Relaxed crystal structures

TiWCu (P4/nmm), relaxed in LDA:
{"group": "P4/nmm", "origin": 2, "cell": {"a": 3.104, "c": 8.667}, "sites": [["Ti", "2c", 0.25, 0.25, 0.2298], ["W", "2c", 0.25, 0.25, 0.588], ["Cu", "2c", 0.25, 0.25, 0.9286]]}
